Relaxed point defects in Ag2ZnSnTe3S (Cm)

Each is one defect in a periodic cell, named by the atoms that it adds and removes. Nearby atoms may have rearranged, and its site needn't be the most stable one. Unless it was free, the lattice is the bulk crystal's, which may come from another functional.

One Zn vacancy (Ag12S6Sn6Te18Zn5), relaxed in r2SCAN+rVV10:
47
Lattice="4.1788 8.6556 -6.3811 4.2392 8.6556 6.3756 21.0753 17.3111 6.3647" pbc="T T T"
Zn 10.335 12.974 -3.399
Te 6.274 10.518 -2.062
Te 10.512 15.036 -1.711
Ag 4.485 6.242 -0.057
Ag 8.151 10.588 -0.09
Ag 16.91 19.241 -0.031
Ag 21.028 23.547 -0.023
Ag 12.687 14.97 0.072
Ag 8.391 15.395 0.07
Te 8.371 12.933 1.388
Te 16.753 21.65 1.378
Te 12.561 17.304 1.509
S 4.245 4.358 1.609
S 8.386 8.648 1.591
S 12.67 12.967 1.633
S 16.933 17.324 1.61
S 21.116 21.617 1.605
S 25.236 25.975 1.601
Zn 10.32 8.66 2.925
Sn 23.253 25.972 2.929
Sn 2.2 4.298 3.046
Zn 14.607 12.993 2.975
Sn 14.852 17.308 2.972
Sn 19.047 21.645 2.985
Sn 6.399 8.655 3.067
Sn 10.628 13.005 3.065
Te 10.506 15.443 4.332
Te 10.551 10.693 4.635
Te 18.937 19.389 4.602
Te 14.673 19.554 4.642
Te 23.26 23.724 4.612
Te 18.966 23.913 4.608
Te 23.264 28.217 4.618
Te 6.327 10.925 4.676
Te 14.679 15.067 4.651
Ag 12.395 15.355 6.294
Ag 21.143 24.079 6.33
Ag 25.576 28.388 6.295
Ag 21.024 19.236 6.427
Ag 16.829 19.71 6.367
Ag 8.502 10.986 6.457
Te 25.259 25.974 7.743
Te 16.736 17.301 7.766
Te 21.009 21.688 7.76
Zn 23.097 25.964 9.317
Zn 27.29 30.294 9.343
Te 23.199 23.901 10.99
